Relaxed structures from a DFT study of Sc on Rh's site at the 1/2⟨110⟩ edge dislocation in Rh (Fm-3m)

They can include metastable forms and reference structures, such as a clean host or a free molecule. Learned potentials proposed many of the starting structures, and made any amorphous part.

The defect in the dipole's cell (Rh743Sc), relaxed in PBEsol with the first 500 atoms held:
744
Lattice="41.6992 0 0 0.0692 26.1953 2.3156 0 0 9.2623" pbc="T T T"
Rh 16.78 1.034 0.742
Rh 36.153 1.019 0.745
Rh 14 1.176 0.719
Rh 38.925 1.153 0.724
Rh 0.006 1.285 0.7
Rh 11.214 1.309 0.691
Rh 2.791 1.379 0.671
Rh 5.601 1.407 0.656
Rh 8.422 1.389 0.664
Rh 30.493 7.317 0.715
Rh 33.156 7.396 0.716
Rh 35.806 7.503 0.72
Rh 38.43 7.634 0.739
Rh 25.084 0.738 0.801
Rh 27.861 0.737 0.801
Rh 22.314 0.795 0.788
Rh 30.628 0.792 0.788
Rh 19.55 0.901 0.766
Rh 33.389 0.894 0.767
Rh 14.578 7.658 0.751
Rh 12.017 7.824 0.811
Rh 41.007 7.792 0.788
Rh 1.848 7.905 0.868
Rh 4.384 7.889 0.949
Rh 9.481 7.899 0.9
Rh 6.939 7.875 0.963
Rh 7.033 3.547 1.344
Rh 12.718 3.399 1.441
Rh 1.308 3.503 1.411
Rh 9.903 3.521 1.391
Rh 4.162 3.551 1.354
Rh 23.738 2.932 1.529
Rh 26.478 2.904 1.532
Rh 29.216 2.93 1.529
Rh 20.998 3.008 1.517
Rh 31.953 3.004 1.519
Rh 18.252 3.119 1.499
Rh 34.696 3.109 1.502
Rh 37.447 3.234 1.481
Rh 15.493 3.253 1.474
Rh 40.213 3.371 1.452
Rh 31.776 9.541 1.483
Rh 34.407 9.638 1.492
Rh 37.022 9.764 1.509
Rh 13.395 9.936 1.548
Rh 39.62 9.91 1.537
Rh 34.248 16.243 1.51
Rh 36.844 16.389 1.54
Rh 0.509 10.043 1.577
Rh 3.093 10.103 1.615
Rh 5.663 10.103 1.632
Rh 8.229 10.099 1.623
Rh 10.809 10.058 1.59
Rh 39.457 16.518 1.558
Rh 0.388 16.619 1.567
Rh 10.941 16.633 1.568
Rh 3.026 16.684 1.574
Rh 5.665 16.708 1.577
Rh 8.304 16.691 1.575
Rh 5.607 5.671 1.94
Rh 2.731 5.662 2.002
Rh 8.459 5.662 1.965
Rh 11.401 5.601 2.108
Rh 16.992 5.339 2.244
Rh 35.967 5.327 2.25
Rh 14.24 5.472 2.208
Rh 38.702 5.452 2.223
Rh 41.498 5.583 2.156
Rh 7.062 25.436 2.25
Rh 22.426 5.138 2.272
Rh 25.132 5.09 2.277
Rh 27.836 5.09 2.277
Rh 30.541 5.136 2.273
Rh 19.714 5.225 2.262
Rh 33.25 5.219 2.264
Rh 33.052 11.78 2.257
Rh 35.662 11.901 2.276
Rh 38.263 12.043 2.299
Rh 12.157 12.201 2.336
Rh 40.862 12.181 2.328
Rh 35.438 18.519 2.309
Rh 38.056 18.652 2.33
Rh 1.667 18.846 2.336
Rh 40.704 18.763 2.335
Rh 4.334 18.893 2.336
Rh 7.002 18.897 2.336
Rh 9.669 18.858 2.336
Rh 34.92 25 2.33
Rh 37.693 25.135 2.309
Rh 15.367 25.154 2.306
Rh 12.598 25.284 2.283
Rh 40.458 25.262 2.287
Rh 1.52 25.368 2.266
Rh 4.286 25.429 2.251
Rh 9.834 25.385 2.261
Rh 1.765 12.274 2.36
Rh 4.365 12.309 2.383
Rh 6.959 12.308 2.386
Rh 9.555 12.281 2.368
Rh 29.353 24.784 2.384
Rh 32.139 24.871 2.355
Rh 15.391 1.105 3.046
Rh 37.538 1.086 3.05
Rh 12.607 1.247 3.021
Rh 40.314 1.221 3.028
Rh 1.398 1.339 3
Rh 4.191 1.401 2.976
Rh 7.014 1.404 2.972
Rh 9.82 1.358 2.991
Rh 29.16 7.291 3.031
Rh 31.826 7.352 3.031
Rh 34.484 7.447 3.033
Rh 15.878 7.583 3.05
Rh 37.122 7.566 3.042
Rh 34.305 14.039 3.05
Rh 26.473 0.73 3.118
Rh 20.932 0.843 3.093
Rh 23.698 0.76 3.112
Rh 29.246 0.758 3.112
Rh 32.009 0.839 3.093
Rh 18.166 0.966 3.069
Rh 34.77 0.955 3.071
Rh 13.291 7.742 3.093
Rh 39.725 7.71 3.074
Rh 0.58 7.864 3.14
Rh 36.904 14.182 3.078
Rh 39.507 14.319 3.099
Rh 0.423 14.427 3.116
Rh 10.9 14.44 3.12
Rh 3.044 14.491 3.131
Rh 5.663 14.512 3.139
Rh 8.281 14.496 3.134
Rh 36.52 20.767 3.131
Rh 39.245 20.887 3.111
Rh 0.26 20.987 3.099
Rh 11.084 21.003 3.098
Rh 2.967 21.057 3.092
Rh 5.671 21.086 3.089
Rh 8.376 21.067 3.091
Rh 3.115 7.908 3.229
Rh 10.748 7.88 3.169
Rh 33.753 20.635 3.176
Rh 5.66 7.875 3.282
Rh 8.213 7.888 3.255
Rh 2.727 3.541 3.696
Rh 5.598 3.55 3.658
Rh 8.47 3.543 3.677
Rh 11.318 3.47 3.736
Rh 25.108 2.911 3.847
Rh 27.847 2.91 3.847
Rh 22.369 2.965 3.84
Rh 30.584 2.962 3.841
Rh 19.627 3.06 3.824
Rh 33.324 3.054 3.827
Rh 16.875 3.184 3.803
Rh 36.07 3.17 3.808
Rh 14.108 3.325 3.774
Rh 38.828 3.302 3.783
Rh 41.604 3.441 3.75
Rh 33.093 9.586 3.803
Rh 35.717 9.698 3.815
Rh 38.323 9.835 3.837
Rh 35.545 16.317 3.842
Rh 1.567 23.199 3.843
Rh 9.782 23.215 3.841
Rh 4.304 23.256 3.836
Rh 7.043 23.263 3.835
Rh 12.102 10.006 3.884
Rh 40.914 9.983 3.872
Rh 1.802 10.084 3.913
Rh 4.38 10.106 3.942
Rh 6.945 10.101 3.946
Rh 9.517 10.087 3.924
Rh 38.149 16.457 3.866
Rh 40.77 16.573 3.879
Rh 1.706 16.656 3.886
Rh 4.346 16.701 3.892
Rh 6.985 16.704 3.892
Rh 9.623 16.667 3.887
Rh 32.239 22.713 3.938
Rh 35.018 22.852 3.903
Rh 37.778 22.985 3.877
Rh 12.524 23.124 3.856
Rh 40.526 23.104 3.858
Rh 9.921 5.642 4.338
Rh 4.181 5.672 4.271
Rh 7.027 5.668 4.258
Rh 1.252 5.631 4.398
Rh 15.623 5.404 4.545
Rh 12.839 5.542 4.488
Rh 40.089 5.519 4.515
Rh 23.779 5.109 4.591
Rh 26.484 5.084 4.593
Rh 29.188 5.107 4.591
Rh 21.071 5.178 4.583
Rh 31.895 5.173 4.585
Rh 18.355 5.279 4.57
Rh 34.607 5.27 4.573
Rh 37.33 5.388 4.554
Rh 34.359 11.836 4.581
Rh 36.964 11.971 4.602
Rh 39.562 12.115 4.629
Rh 34.145 18.441 4.602
Rh 36.742 18.589 4.638
Rh 39.378 18.711 4.65
Rh 16.755 25.083 4.633
Rh 36.308 25.068 4.635
Rh 13.981 25.221 4.61
Rh 39.076 25.2 4.614
Rh 0.14 25.319 4.592
Rh 11.216 25.34 4.587
Rh 2.901 25.405 4.573
Rh 5.673 25.44 4.565
Rh 8.449 25.417 4.569
Rh 0.464 12.235 4.659
Rh 10.856 12.248 4.668
Rh 3.066 12.298 4.689
Rh 5.662 12.311 4.703
Rh 8.256 12.3 4.695
Rh 0.334 18.808 4.651
Rh 11.001 18.823 4.651
Rh 3 18.874 4.652
Rh 5.669 18.9 4.652
Rh 8.336 18.883 4.652
Rh 30.748 24.82 4.686
Rh 33.53 24.933 4.658
Rh 0.006 1.285 5.331
Rh 11.214 1.309 5.322
Rh 2.791 1.379 5.302
Rh 5.601 1.407 5.287
Rh 8.422 1.389 5.295
Rh 30.493 7.317 5.347
Rh 33.156 7.396 5.347
Rh 25.084 0.738 5.432
Rh 27.861 0.737 5.432
Rh 22.314 0.795 5.419
Rh 30.628 0.792 5.419
Rh 19.55 0.901 5.397
Rh 33.389 0.894 5.398
Rh 16.78 1.034 5.373
Rh 36.153 1.019 5.376
Rh 14 1.176 5.35
Rh 38.925 1.153 5.355
Rh 35.806 7.503 5.351
Rh 38.43 7.634 5.37
Rh 14.578 7.658 5.382
Rh 12.017 7.824 5.443
Rh 41.007 7.792 5.419
Rh 35.604 14.11 5.38
Rh 38.204 14.253 5.405
Rh 40.813 14.378 5.423
Rh 1.733 14.465 5.44
Rh 9.59 14.474 5.443
Rh 37.885 20.829 5.435
Rh 40.603 20.94 5.42
Rh 1.614 21.026 5.41
Rh 9.729 21.04 5.409
Rh 12.44 20.958 5.419
Rh 4.32 21.077 5.406
Rh 7.023 21.083 5.405
Rh 1.848 7.905 5.5
Rh 9.481 7.899 5.531
Rh 4.354 14.506 5.452
Rh 6.972 14.509 5.454
Rh 35.145 20.702 5.464
Rh 4.384 7.889 5.58
Rh 6.939 7.875 5.594
Rh 1.308 3.503 6.042
Rh 7.033 3.547 5.975
Rh 9.903 3.521 6.022
Rh 4.162 3.551 5.985
Rh 20.998 3.008 6.148
Rh 18.252 3.119 6.13
Rh 34.696 3.109 6.133
Rh 37.447 3.234 6.112
Rh 15.493 3.252 6.105
Rh 12.718 3.399 6.072
Rh 40.213 3.371 6.083
Rh 31.776 9.541 6.114
Rh 34.407 9.638 6.123
Rh 37.022 9.764 6.14
Rh 34.248 16.243 6.141
Rh 5.673 23.266 6.15
Rh 23.738 2.932 6.16
Rh 26.478 2.904 6.163
Rh 29.216 2.93 6.161
Rh 31.953 3.004 6.15
Rh 13.395 9.936 6.179
Rh 39.62 9.91 6.169
Rh 0.509 10.043 6.208
Rh 3.093 10.103 6.246
Rh 10.809 10.058 6.221
Rh 36.844 16.389 6.171
Rh 39.457 16.518 6.189
Rh 0.388 16.619 6.198
Rh 10.941 16.633 6.199
Rh 3.026 16.684 6.205
Rh 5.665 16.708 6.208
Rh 8.304 16.691 6.206
Rh 33.633 22.782 6.235
Rh 36.4 22.92 6.205
Rh 39.153 23.047 6.183
Rh 13.897 23.066 6.181
Rh 0.198 23.155 6.166
Rh 2.935 23.233 6.154
Rh 8.413 23.245 6.153
Rh 11.152 23.174 6.163
Rh 5.663 10.103 6.263
Rh 8.229 10.099 6.254
Rh 2.731 5.662 6.633
Rh 5.607 5.671 6.571
Rh 8.459 5.662 6.597
Rh 11.401 5.601 6.739
Rh 14.24 5.472 6.839
Rh 41.498 5.583 6.787
Rh 22.426 5.138 6.903
Rh 25.132 5.09 6.908
Rh 27.836 5.09 6.908
Rh 30.541 5.136 6.904
Rh 19.714 5.225 6.893
Rh 33.25 5.219 6.895
Rh 16.992 5.339 6.875
Rh 35.967 5.327 6.881
Rh 38.702 5.452 6.854
Rh 33.052 11.78 6.888
Rh 35.662 11.901 6.907
Rh 38.263 12.043 6.93
Rh 35.438 18.519 6.94
Rh 37.693 25.135 6.94
Rh 15.367 25.154 6.937
Rh 12.598 25.284 6.914
Rh 40.458 25.262 6.919
Rh 1.52 25.368 6.897
Rh 4.286 25.429 6.883
Rh 7.062 25.436 6.881
Rh 9.834 25.385 6.892
Rh 12.157 12.201 6.967
Rh 40.862 12.181 6.959
Rh 1.765 12.274 6.991
Rh 4.365 12.309 7.014
Rh 6.959 12.308 7.017
Rh 9.555 12.281 6.999
Rh 38.056 18.652 6.961
Rh 1.667 18.846 6.967
Rh 40.704 18.763 6.967
Rh 4.334 18.893 6.967
Rh 7.002 18.897 6.967
Rh 9.669 18.858 6.967
Rh 29.353 24.784 7.015
Rh 32.139 24.871 6.986
Rh 34.92 25 6.961
Rh 1.398 1.339 7.631
Rh 4.191 1.401 7.607
Rh 7.014 1.404 7.603
Rh 9.82 1.358 7.622
Rh 26.473 0.73 7.749
Rh 20.932 0.843 7.724
Rh 23.698 0.76 7.743
Rh 29.246 0.758 7.742
Rh 32.009 0.839 7.724
Rh 18.166 0.966 7.7
Rh 34.77 0.955 7.702
Rh 15.391 1.105 7.677
Rh 37.538 1.086 7.681
Rh 12.607 1.247 7.652
Rh 40.314 1.221 7.659
Rh 29.16 7.291 7.662
Rh 31.826 7.352 7.662
Rh 34.484 7.447 7.663
Rh 15.878 7.583 7.681
Rh 37.122 7.566 7.673
Rh 13.291 7.742 7.723
Rh 39.725 7.71 7.705
Rh 34.305 14.039 7.682
Rh 36.904 14.182 7.709
Rh 39.507 14.319 7.73
Rh 0.423 14.427 7.747
Rh 39.245 20.887 7.742
Rh 0.26 20.987 7.73
Rh 11.084 21.003 7.729
Rh 2.967 21.057 7.723
Rh 5.671 21.086 7.721
Rh 8.376 21.067 7.722
Rh 0.58 7.864 7.771
Rh 10.748 7.88 7.8
Rh 10.9 14.44 7.751
Rh 3.044 14.491 7.762
Rh 5.663 14.512 7.77
Rh 8.281 14.496 7.765
Rh 33.753 20.635 7.808
Rh 36.52 20.767 7.763
Rh 3.115 7.909 7.86
Rh 5.66 7.875 7.913
Rh 8.213 7.888 7.885
Rh 2.727 3.541 8.327
Rh 5.598 3.55 8.288
Rh 8.47 3.543 8.308
Rh 16.874 3.183 8.434
Rh 36.07 3.17 8.439
Rh 14.108 3.325 8.405
Rh 38.828 3.302 8.414
Rh 41.604 3.441 8.381
Rh 11.318 3.469 8.366
Rh 33.093 9.586 8.434
Rh 35.717 9.698 8.446
Rh 25.108 2.911 8.478
Rh 27.847 2.91 8.478
Rh 22.369 2.965 8.471
Rh 30.584 2.962 8.472
Rh 19.627 3.06 8.455
Rh 33.324 3.054 8.457
Rh 38.323 9.835 8.468
Rh 12.102 10.006 8.515
Rh 40.914 9.983 8.503
Rh 1.802 10.084 8.544
Rh 35.545 16.317 8.473
Rh 38.149 16.457 8.497
Rh 40.77 16.573 8.51
Rh 1.706 16.656 8.517
Rh 4.346 16.701 8.523
Rh 6.985 16.704 8.523
Rh 9.623 16.667 8.518
Rh 35.018 22.852 8.534
Rh 37.778 22.985 8.508
Rh 12.524 23.124 8.487
Rh 40.526 23.104 8.489
Rh 1.567 23.199 8.474
Rh 9.782 23.215 8.472
Rh 4.304 23.256 8.467
Rh 7.043 23.263 8.466
Rh 4.38 10.106 8.573
Rh 6.945 10.101 8.577
Rh 9.517 10.087 8.555
Rh 32.239 22.713 8.569
Rh 4.181 5.672 8.902
Rh 7.027 5.668 8.889
Rh 1.251 5.631 9.029
Rh 9.921 5.642 8.969
Rh 12.839 5.542 9.119
Rh 40.089 5.519 9.145
Rh 23.779 5.109 9.221
Rh 26.484 5.084 9.224
Rh 29.188 5.107 9.222
Rh 21.071 5.178 9.214
Rh 31.895 5.173 9.216
Rh 18.355 5.279 9.201
Rh 34.607 5.27 9.204
Rh 15.623 5.404 9.176
Rh 37.33 5.388 9.185
Rh 34.359 11.836 9.212
Rh 36.964 11.971 9.233
Rh 34.145 18.441 9.233
Rh 13.981 25.221 9.241
Rh 39.076 25.2 9.245
Rh 0.14 25.319 9.223
Rh 11.216 25.34 9.218
Rh 2.901 25.405 9.204
Rh 5.673 25.44 9.196
Rh 8.449 25.417 9.2
Rh 39.562 12.115 9.259
Rh 0.464 12.235 9.29
Rh 10.856 12.248 9.299
Rh 3.066 12.298 9.32
Rh 5.662 12.311 9.334
Rh 8.256 12.3 9.326
Rh 36.742 18.589 9.269
Rh 39.378 18.711 9.28
Rh 0.334 18.808 9.282
Rh 11.001 18.823 9.282
Rh 3 18.874 9.282
Rh 5.669 18.9 9.283
Rh 8.336 18.883 9.282
Rh 30.748 24.82 9.317
Rh 33.53 24.933 9.288
Rh 16.755 25.083 9.264
Rh 36.308 25.068 9.266
Rh 35.604 14.11 10.011
Rh 38.204 14.253 10.035
Rh 1.614 21.026 10.041
Rh 9.729 21.04 10.04
Rh 12.44 20.958 10.05
Rh 4.32 21.078 10.036
Rh 7.023 21.083 10.036
Rh 40.813 14.378 10.054
Rh 1.733 14.465 10.071
Rh 4.354 14.506 10.083
Rh 6.972 14.509 10.085
Rh 9.59 14.474 10.074
Rh 35.145 20.702 10.095
Rh 37.885 20.829 10.066
Rh 40.603 20.94 10.051
Rh 36.4 22.92 10.836
Rh 39.153 23.047 10.813
Rh 13.897 23.066 10.812
Rh 0.198 23.155 10.796
Rh 2.935 23.233 10.785
Rh 8.413 23.245 10.784
Rh 11.152 23.174 10.794
Rh 5.673 23.266 10.781
Rh 33.633 22.782 10.866
Rh 22.492 7.319 0.715
Rh 25.158 7.275 0.715
Rh 27.826 7.275 0.715
Rh 19.831 7.401 0.717
Rh 17.188 7.515 0.725
Rh 23.943 16.08 1.441
Rh 29.082 16.067 1.435
Rh 21.223 9.542 1.484
Rh 23.861 9.48 1.477
Rh 26.499 9.463 1.474
Rh 29.138 9.481 1.477
Rh 18.597 9.648 1.495
Rh 15.987 9.781 1.515
Rh 21.351 16.126 1.481
Rh 31.663 16.115 1.469
Rh 18.769 16.251 1.507
Rh 16.173 16.404 1.54
Rh 13.565 16.535 1.557
Rh 22.689 18.274 2.143
Rh 25.237 18.3 2.09
Rh 27.793 18.288 2.095
Rh 25.193 11.667 2.228
Rh 27.812 11.663 2.228
Rh 30.433 11.698 2.24
Rh 30.331 18.264 2.171
Rh 20.147 18.371 2.235
Rh 22.575 11.682 2.256
Rh 19.959 11.789 2.257
Rh 17.349 11.913 2.276
Rh 14.753 12.063 2.303
Rh 32.868 18.359 2.255
Rh 17.584 18.529 2.3
Rh 14.971 18.67 2.327
Rh 12.328 18.78 2.334
Rh 18.147 25.012 2.33
Rh 23.724 24.791 2.386
Rh 26.544 24.768 2.398
Rh 20.931 24.877 2.359
Rh 23.825 7.291 3.031
Rh 26.492 7.27 3.03
Rh 21.16 7.355 3.032
Rh 18.507 7.455 3.035
Rh 21.309 13.933 3.019
Rh 23.91 13.876 2.992
Rh 26.506 13.862 2.975
Rh 29.103 13.869 2.988
Rh 31.705 13.924 3.018
Rh 18.71 14.046 3.045
Rh 16.113 14.197 3.076
Rh 13.512 14.337 3.1
Rh 16.528 20.783 3.135
Rh 13.799 20.906 3.111
Rh 19.302 20.646 3.193
Rh 22.22 20.536 3.338
Rh 30.872 20.532 3.307
Rh 25.121 20.509 3.418
Rh 27.956 20.499 3.418
Rh 25.244 16.074 3.734
Rh 27.8 16.067 3.736
Rh 22.541 9.51 3.796
Rh 25.18 9.467 3.79
Rh 27.819 9.466 3.789
Rh 30.458 9.506 3.795
Rh 19.908 9.592 3.804
Rh 17.289 9.711 3.819
Rh 14.689 9.857 3.845
Rh 22.651 16.092 3.759
Rh 30.372 16.081 3.764
Rh 20.043 16.18 3.798
Rh 32.956 16.172 3.805
Rh 17.467 16.329 3.839
Rh 14.871 16.473 3.863
Rh 12.253 16.589 3.878
Rh 20.828 22.715 3.946
Rh 18.039 22.864 3.907
Rh 15.275 23.004 3.877
Rh 23.674 22.636 4.004
Rh 26.544 22.626 4.026
Rh 29.41 22.626 3.994
Rh 23.956 18.289 4.427
Rh 26.513 18.299 4.399
Rh 29.063 18.267 4.445
Rh 26.505 11.66 4.54
Rh 29.123 11.675 4.549
Rh 21.413 18.297 4.505
Rh 31.597 18.295 4.531
Rh 21.265 11.74 4.569
Rh 23.887 11.679 4.556
Rh 31.744 11.733 4.564
Rh 18.65 11.846 4.579
Rh 16.049 11.986 4.604
Rh 13.454 12.137 4.635
Rh 18.871 18.446 4.593
Rh 16.282 18.604 4.633
Rh 13.652 18.729 4.647
Rh 22.326 24.824 4.689
Rh 25.13 24.773 4.71
Rh 27.954 24.769 4.708
Rh 19.54 24.939 4.659
Rh 22.492 7.319 5.345
Rh 25.159 7.274 5.346
Rh 27.825 7.277 5.346
Rh 19.831 7.401 5.348
Rh 22.61 13.905 5.324
Rh 25.211 13.864 5.298
Rh 27.803 13.862 5.297
Rh 30.404 13.889 5.317
Rh 20.006 13.978 5.349
Rh 33.006 13.975 5.35
Rh 17.189 7.517 5.356
Rh 17.412 14.121 5.379
Rh 14.814 14.269 5.404
Rh 12.207 14.394 5.425
Rh 15.161 20.847 5.436
Rh 32.338 20.574 5.542
Rh 17.908 20.714 5.473
Rh 20.746 20.575 5.568
Rh 23.704 20.532 5.704
Rh 26.535 20.501 5.744
Rh 29.399 20.506 5.695
Rh 23.947 16.082 6.041
Rh 26.51 16.069 6.045
Rh 21.225 9.54 6.115
Rh 23.859 9.478 6.108
Rh 26.499 9.463 6.105
Rh 29.139 9.481 6.108
Rh 18.597 9.649 6.127
Rh 15.986 9.781 6.146
Rh 21.353 16.126 6.079
Rh 29.083 16.066 6.059
Rh 31.663 16.115 6.099
Rh 18.769 16.246 6.134
Rh 16.173 16.403 6.164
Rh 13.565 16.535 6.187
Rh 19.431 22.784 6.239
Rh 16.656 22.935 6.206
Rh 25.115 22.636 6.336
Rh 27.976 22.621 6.333
Rh 22.241 22.661 6.288
Rh 30.834 22.656 6.278
Rh 25.224 18.288 6.729
Rh 27.79 18.282 6.729
Rh 22.678 18.313 6.763
Rh 30.329 18.263 6.801
Rh 25.204 11.643 6.856
Rh 22.576 11.702 6.873
Rh 27.815 11.662 6.86
Rh 30.434 11.698 6.871
Rh 19.948 11.765 6.883
Rh 17.347 11.914 6.907
Rh 14.752 12.062 6.934
Rh 20.148 18.347 6.879
Rh 32.867 18.36 6.886
Rh 17.582 18.527 6.933
Rh 14.971 18.67 6.957
Rh 12.328 18.78 6.965
Rh 23.724 24.791 7.017
Rh 26.544 24.767 7.028
Rh 20.932 24.876 6.988
Rh 18.147 25.01 6.961
Rh 21.302 13.912 7.643
Rh 23.917 13.861 7.615
Rh 26.507 13.86 7.608
Rh 29.104 13.866 7.618
Rh 31.705 13.924 7.649
Rh 23.824 7.291 7.662
Rh 26.492 7.268 7.661
Rh 21.161 7.355 7.662
Rh 18.507 7.454 7.666
Rh 18.709 14.045 7.678
Rh 16.113 14.195 7.706
Rh 13.512 14.337 7.732
Rh 13.799 20.906 7.742
Rh 19.314 20.639 7.824
Rh 16.53 20.783 7.767
Rh 30.872 20.531 7.937
Rh 22.235 20.545 7.973
Rh 25.125 20.514 8.047
Rh 27.958 20.499 8.047
Rh 22.541 9.512 8.427
Rh 25.179 9.464 8.423
Rh 27.819 9.467 8.422
Rh 30.458 9.506 8.427
Rh 19.908 9.587 8.438
Sc 22.652 16.112 8.386
Rh 25.238 16.078 8.363
Rh 27.813 16.066 8.367
Rh 30.366 16.08 8.394
Rh 20.052 16.18 8.433
Rh 32.952 16.171 8.436
Rh 17.289 9.711 8.451
Rh 14.689 9.857 8.477
Rh 17.454 16.33 8.47
Rh 14.877 16.472 8.494
Rh 12.257 16.589 8.509
Rh 18.041 22.861 8.536
Rh 15.275 23.003 8.508
Rh 23.676 22.641 8.634
Rh 29.41 22.626 8.625
Rh 20.829 22.718 8.573
Rh 26.544 22.627 8.658
Rh 26.521 18.299 9.028
Rh 21.408 18.336 9.148
Rh 23.974 18.321 9.07
Rh 29.067 18.269 9.077
Rh 21.266 11.737 9.196
Rh 23.885 11.678 9.181
Rh 26.501 11.661 9.173
Rh 29.122 11.675 9.18
Rh 31.743 11.733 9.195
Rh 18.653 11.847 9.212
Rh 16.05 11.987 9.236
Rh 31.598 18.293 9.163
Rh 18.862 18.439 9.222
Rh 13.455 12.136 9.266
Rh 16.279 18.606 9.266
Rh 13.652 18.728 9.278
Rh 22.326 24.826 9.32
Rh 25.132 24.773 9.342
Rh 27.955 24.77 9.34
Rh 19.539 24.94 9.289
Rh 25.201 13.876 9.921
Rh 27.802 13.864 9.925
Rh 30.403 13.889 9.949
Rh 22.61 13.876 9.963
Rh 20.017 13.99 9.973
Rh 33.006 13.974 9.981
Rh 17.413 14.123 10.007
Rh 14.815 14.27 10.036
Rh 12.207 14.394 10.057
Rh 17.913 20.715 10.104
Rh 15.16 20.848 10.068
Rh 20.74 20.612 10.214
Rh 32.335 20.574 10.173
Rh 29.399 20.507 10.327
Rh 23.677 20.531 10.351
Rh 26.536 20.505 10.373
Rh 26.51 16.075 10.68
Rh 16.655 22.936 10.837
Rh 22.243 22.67 10.923
Rh 30.833 22.656 10.91
Rh 19.431 22.79 10.872
Rh 25.112 22.632 10.969
Rh 27.975 22.621 10.965
